Relaxed structures: amorphous Fe64Ni18B10Ta8

A learned potential made each cell by melting and quenching, and DFT then relaxed it at 0 K.

A cell of the glass, with its volume free (10 B, 64 Fe, 18 Ni and 8 Ta atoms), relaxed in r2SCAN:
100
Lattice="10.5048 0 0 0 10.5048 0 0 0 10.5048" pbc="T T T"
Fe 0.473 6.557 0.261
Fe 8.418 6.828 0.412
Fe 4.907 1.676 0.643
B 6.1 3.515 0.613
Fe 4.019 3.951 0.563
Fe 3.228 6.211 0.575
Fe 6.056 7.59 0.575
Ni 10.183 8.81 0.693
Ta 10.014 3.331 0.837
Ni 4.012 8.761 1.129
Ni 6.366 10.143 1.089
Fe 0.397 0.865 1.199
Ni 2.268 2.371 1.154
Ni 7.697 4.585 1.249
B 8.586 10.441 1.35
Fe 7.423 1.9 1.541
B 3.951 0.192 1.69
Fe 1.631 4.856 1.674
Ni 5.397 5.424 1.752
Fe 8.025 8.507 1.855
Fe 1.963 9.96 1.925
Fe 9.781 5.545 2.155
Fe 1.808 7.497 2.162
Fe 5.892 3.323 2.745
Fe 4.34 7.155 2.841
Ni 9.377 1.562 2.927
Ni 3.428 3.887 2.941
Fe 7.336 6.366 2.884
Fe 9.945 9.742 2.942
Ni 5.929 8.722 3.027
Fe 5.459 0.815 3.164
Ni 7.623 10.498 3.196
Fe 3.229 1.491 3.294
Ta 0.963 3.023 3.345
B 2.783 5.768 3.278
Fe 10.218 7.487 3.396
Fe 8.684 3.825 3.479
Fe 3.587 9.541 3.609
B 1.31 9.02 3.725
Fe 0.856 5.446 3.928
Fe 0.97 0.533 4.131
Ni 4.747 5.392 4.237
Fe 8.149 8.386 4.247
Fe 2.269 7.405 4.446
Fe 7.235 1.984 4.585
Fe 4.75 2.959 4.839
Fe 8.835 5.976 4.919
Fe 6.761 4.502 5.004
Fe 6.389 6.993 5.076
Fe 6.246 9.659 5.188
Fe 9.966 2.078 5.271
Fe 8.674 0.07 5.376
Fe 2.226 2.18 5.506
Fe 10.362 8.88 5.467
Fe 4.301 8.079 5.582
Fe 2.252 9.656 5.745
Fe 4.353 0.589 5.756
Ni 0.319 4.208 5.824
Ta 2.864 5.139 5.833
Fe 0.541 6.749 6.04
Fe 8.509 3.593 6.152
B 2.466 7.523 6.519
B 7.363 6.02 6.642
Fe 8.338 8.002 6.602
Fe 0.366 0.476 6.705
Fe 6.352 2.317 6.848
Fe 5.314 5.161 6.875
Fe 4.002 2.955 7.083
Fe 9.422 5.675 7.319
B 1.171 8.513 7.286
B 3.823 6.801 7.402
B 9.16 9.708 7.424
Fe 6.899 10.276 7.352
Fe 2.471 0.911 7.624
Fe 1.696 3.443 7.587
Ta 5.903 7.958 7.563
Ta 8.736 1.45 7.849
Fe 7.397 4.415 7.983
Fe 3.2 9.062 7.99
Ni 9.969 3.518 8.229
Fe 4.744 0.883 8.321
Ta 1.682 6.445 8.432
Fe 9.95 7.725 8.543
Fe 3.687 4.915 8.691
Ni 7.648 6.714 8.695
Fe 5.514 3.224 9.04
Ta 0.421 10.034 9.044
Fe 0.846 1.925 9.447
Fe 3.181 2.521 9.354
Ni 4.223 7.324 9.358
Ta 7.996 9.292 9.541
Ni 6.742 1.057 9.567
Fe 5.178 9.561 9.644
Ni 9.415 5.203 9.678
Fe 7.835 3.14 9.891
Fe 1.539 4.303 9.92
Fe 5.974 5.421 9.931
Fe 2.869 0.26 10.199
Ni 9.079 1.061 10.295
Fe 2.066 8.4 10.267

A cell of the glass, with its volume free (10 B, 64 Fe, 18 Ni and 8 Ta atoms), relaxed in r2SCAN:
100
Lattice="10.4985 0 0 0 10.4985 0 0 0 10.4985" pbc="T T T"
Fe 5.188 6.386 0.007
Fe 10.413 1.891 0.099
B 5.702 10.144 0.147
Ni 6.039 4.029 0.219
Ta 1.604 10.215 0.307
B 8.577 1.128 0.495
Ni 6.494 1.579 0.628
Fe 1.531 7.566 0.82
B 4.719 2.509 1.012
Fe 8.38 3.513 1.025
Fe 2.49 2.331 1.185
Fe 7.528 10.054 1.174
Fe 9.853 5.585 1.487
Fe 8.061 7.623 1.492
Fe 1.878 5.134 1.569
Fe 4.166 0.231 1.656
Fe 4.248 4.488 1.815
Fe 5.785 8.599 1.832
Fe 3.61 7.021 1.908
Ni 10.258 8.414 1.924
Fe 10.167 0.296 1.976
Fe 0.114 3.11 2.121
Ta 6.965 5.509 2.295
Fe 6.384 3.03 2.589
Fe 2.455 9.102 2.565
Fe 8.4 1.656 2.7
Fe 1.842 0.898 2.988
Fe 4.11 2.247 3.077
Fe 6.304 0.631 3.195
B 4.285 8.514 3.302
Fe 8.124 9.262 3.265
Fe 2.131 3.391 3.503
Fe 9.202 6.807 3.509
Fe 1.342 7.21 3.59
Fe 8.859 4.057 3.666
Ni 0.538 5.01 3.684
Ni 3.165 5.518 3.739
Ni 5.262 6.736 3.704
B 7.216 7.415 3.772
Fe 4.061 10.43 4.034
Fe 10.373 9.333 4.072
Ni 5.282 4.31 4.154
Fe 5.957 8.939 4.467
Ta 10.311 1.608 4.636
Fe 7.464 2.432 5.034
Fe 7.357 5.449 4.985
Fe 3.308 7.995 5.092
Fe 8.145 0.018 5.231
B 6.045 0.3 5.221
Fe 2.689 1.767 5.218
Ni 5.052 2.006 5.165
Fe 1.919 9.991 5.156
B 6.463 7.271 5.437
Fe 9.961 5.934 5.56
Ni 8.438 7.994 5.562
Ni 3.524 3.882 5.747
Ni 1.934 5.781 5.657
Fe 0.843 3.618 5.81
Fe 4.555 6.03 5.888
Fe 0.746 7.893 6.163
B 5.108 8.035 6.236
Fe 10.293 10.036 6.392
Fe 4.426 10.064 6.355
Fe 5.97 3.826 6.462
Ta 8.903 4.025 6.716
Fe 1.242 1.409 6.932
Ni 6.379 1.044 7.006
Fe 6.748 9.154 6.967
Fe 8.91 1.341 7.098
Fe 6.527 6.581 7.387
Fe 3.944 1.878 7.489
B 7.301 2.639 7.539
Ni 2.68 7.09 7.453
Fe 2.356 3.711 7.76
Fe 8.811 6.515 7.773
Ta 2.494 9.813 7.869
Ta 0.703 5.641 7.953
Fe 9.005 8.945 8.016
Ta 4.529 4.987 8.213
Ni 0.073 2.914 8.261
Fe 4.634 7.824 8.29
Fe 7.147 4.523 8.527
Ni 5.204 10.156 8.638
Ni 10.473 0.357 8.703
Fe 0.898 8.195 8.925
Fe 5.75 2.431 8.965
Fe 7.588 0.298 9.14
Ni 1.97 1.712 9.201
Fe 8.391 2.513 9.317
Ta 6.944 8.328 9.614
Fe 9.497 4.674 9.655
Fe 2.832 6.171 9.834
Fe 4.009 1.012 10.013
Fe 3.588 3.567 9.982
Fe 9.589 7.238 10.048
Fe 1.248 3.936 10.114
B 0.726 5.944 10.318
Fe 7.614 5.905 10.324
Fe 3.927 8.771 10.437
Ni 9.462 9.56 10.389

A cell of the glass, with its volume free (10 B, 64 Fe, 18 Ni and 8 Ta atoms), relaxed in r2SCAN:
100
Lattice="10.5093 0 0 0 10.5093 0 0 0 10.5093" pbc="T T T"
Ta 2.401 6.482 0.048
Fe 9.388 6.225 0.096
Fe 9.665 2.023 0.158
Ni 0.563 4.289 0.21
Ni 2.827 0.679 0.403
Ni 2.872 8.886 0.5
Fe 8.507 4.07 0.838
Ni 0.446 8.341 0.81
Fe 3.455 2.915 1.031
Fe 4.925 7.592 1.016
Ni 5.023 1.088 1.246
Fe 8.428 8.109 1.291
Ta 7.281 1.762 1.438
Fe 6.874 5.897 1.361
Fe 9.433 10.396 1.417
Ni 4.49 5.296 1.481
Ni 6.703 9.713 1.49
Fe 2.175 4.683 1.763
Ta 1.013 1.859 1.928
Fe 0.327 6.474 2.074
Ni 4.379 9.411 2.354
Fe 1.591 9.739 2.379
Ni 2.706 7.24 2.496
Fe 5.256 3.191 2.651
B 7.746 3.942 2.702
Fe 9.184 2.241 2.844
Fe 10.436 4.254 2.834
Fe 3.383 1.065 2.857
Ni 8.621 5.961 2.965
Fe 9.782 8.463 3.157
Fe 7.126 7.979 3.382
B 1.631 5.606 3.456
Fe 7.992 10.465 3.492
Fe 5.68 0.554 3.567
Fe 2.318 3.196 3.654
Fe 3.798 5.019 3.695
Ni 6.407 5.114 3.708
Fe 4.849 7.218 3.705
Fe 10.293 0.308 3.758
Fe 7.005 2.47 4.058
Fe 3.016 9.136 4.288
B 5.131 9.175 4.262
Fe 2.004 0.872 4.715
Fe 8.739 4.088 4.68
Fe 10.45 6.606 4.676
B 8.704 1.671 4.771
Fe 4.274 2.441 4.823
Fe 0.138 2.481 4.938
Fe 2.58 6.639 5.014
Fe 1.035 4.544 5.098
Fe 0.779 9.094 5.056
Fe 8.883 8.947 5.4
Ta 7.789 6.382 5.61
Ni 7.175 0.614 5.714
Fe 5.128 5.849 5.681
Fe 6.58 8.73 5.654
Fe 4.533 0.223 5.763
B 2.124 2.783 5.771
Fe 6.056 3.541 5.962
Ni 9.773 0.62 6.098
Fe 3.254 4.481 6.061
B 2.415 9.942 6.243
Ta 4.238 8.222 6.371
B 1.211 5.911 6.612
Fe 9.755 4.861 6.738
Fe 8.261 2.59 6.767
Fe 1.847 7.923 6.817
Ni 1.489 1.342 7.044
Fe 10.009 7.515 6.987
Fe 3.789 2.358 7.297
B 7.757 8.035 7.356
Ni 1.428 3.881 7.503
Ni 6.065 6.792 7.615
Fe 0.463 9.805 7.611
Fe 8.338 10.003 7.646
Fe 5.998 0.94 7.744
Fe 4.835 4.524 7.815
Fe 3.042 6.145 7.88
Fe 7.207 4.474 8.044
Ni 5.967 9.22 7.976
B 5.93 2.887 8.134
Fe 8.52 6.349 8.349
Fe 9.812 1.413 8.387
Ta 3.202 10.307 8.401
Fe 0.554 5.985 8.676
Fe 9.389 3.965 9.016
Fe 4.142 7.941 9.051
Fe 1.445 8.245 9.1
Ni 7.525 2.291 9.29
Ta 1.652 2.326 9.441
Fe 9.517 8.541 9.366
Fe 4.598 1.912 9.541
Fe 3.25 4.301 9.631
Fe 5.197 5.887 9.734
Ta 6.967 7.823 9.811
B 7.521 5.333 9.911
Fe 7.898 10.505 9.936
Fe 0.623 10.488 10.138
Fe 5.079 9.869 10.237
Fe 5.961 3.768 10.502

A cell of the glass, with its volume free (10 B, 64 Fe, 18 Ni and 8 Ta atoms), relaxed in r2SCAN:
100
Lattice="10.4977 0 0 0 10.4977 0 0 0 10.4977" pbc="T T T"
B 3.884 3.526 0.072
Fe 9.916 2.456 0.156
Ni 8.88 8.754 0.278
Fe 7.234 7.013 0.518
Fe 1.125 8.961 0.523
Ta 5.236 5.36 0.632
Fe 3.362 7.077 0.626
Fe 3.641 1.524 0.719
Fe 5.979 2.694 0.668
Ta 8.222 4.614 0.682
Fe 7.491 0.594 0.772
Fe 9.893 6.717 0.944
B 5.254 7.927 0.903
Ni 2.601 4.861 1.168
B 2.812 10.181 1.246
Fe 1.155 0.955 1.342
Fe 5.151 10.181 1.519
Fe 0.124 4.401 1.747
Fe 9.606 10.486 1.849
Fe 1.478 6.912 1.941
Fe 8.218 2.426 2.09
Ni 7.341 8.939 2.178
Fe 4.335 3.442 2.283
Ni 1.935 2.856 2.391
Fe 3.528 8.538 2.427
Fe 6.536 4.36 2.848
Fe 8.281 6.302 2.782
Fe 9.789 8.258 2.842
Fe 1.412 9.644 2.892
Fe 3.452 0.745 2.96
Fe 5.82 1.65 3.011
B 10.361 6.217 3.016
Ta 5.798 7.113 3.117
Fe 10.327 2.027 3.178
Fe 3.541 5.857 3.164
Fe 1.378 4.99 3.683
Fe 9.409 4.361 3.804
Ta 8.082 0.232 3.945
Fe 5.579 9.633 4.023
Fe 1.496 7.575 4.202
B 3.419 9.666 4.291
Fe 7.747 2.826 4.448
Ta 3.1 3.11 4.517
Ni 7.815 8.085 4.485
Fe 1.577 0.905 4.564
Ni 3.883 7.737 4.79
Fe 10.265 9.536 4.849
Fe 7.307 5.43 4.899
B 6.22 1.172 5.081
Fe 5.544 3.077 5.058
Fe 4.868 5.36 5.09
Fe 9.82 6.568 5.058
Ni 4.22 0.795 5.402
Fe 9.95 1.713 5.503
Fe 0.898 3.687 5.639
Ta 2.403 5.766 5.998
B 4.553 9.26 5.963
Fe 2.296 9.479 5.987
Fe 6.061 7.508 6.134
Fe 6.738 9.959 6.13
Fe 9.152 4.04 6.236
B 8.844 0.124 6.318
Fe 7.698 1.817 6.575
Ni 0.718 7.834 6.593
Ni 8.844 8.646 6.59
Fe 2.065 1.639 6.768
Fe 3.806 3.58 6.856
Fe 8.277 6.283 6.934
Fe 6.653 4.099 6.987
Fe 0.305 10.359 7.087
Ni 5.482 1.675 7.337
Fe 3.627 7.781 7.278
Ni 4.854 5.718 7.444
Fe 0.166 5.744 7.544
Ni 3.568 0.018 7.717
Fe 9.806 1.876 7.936
Fe 5.469 9.32 7.983
Fe 1.15 3.45 8.099
Fe 7.906 10.347 8.297
Ni 7.411 7.981 8.455
Ni 1.855 8.928 8.464
Fe 8.8 4.056 8.581
Fe 9.995 8.535 8.668
Fe 3.436 2.214 8.863
Ni 5.132 3.746 8.904
Fe 6.837 5.772 8.875
Ta 2.957 5.201 9.036
Fe 7.51 2.044 9.201
B 3.023 7.553 9.234
Ta 1.524 0.705 9.332
Ni 9.098 6.465 9.305
Ni 5.077 7.308 9.344
Fe 5.408 0.758 9.56
B 6.888 3.91 9.573
Ni 1.114 6.961 9.633
Fe 9.645 0.275 9.857
Fe 0.296 4.807 9.939
Fe 3.792 9.367 10.094
Fe 6.494 9.208 10.248
Fe 1.797 3.043 10.489
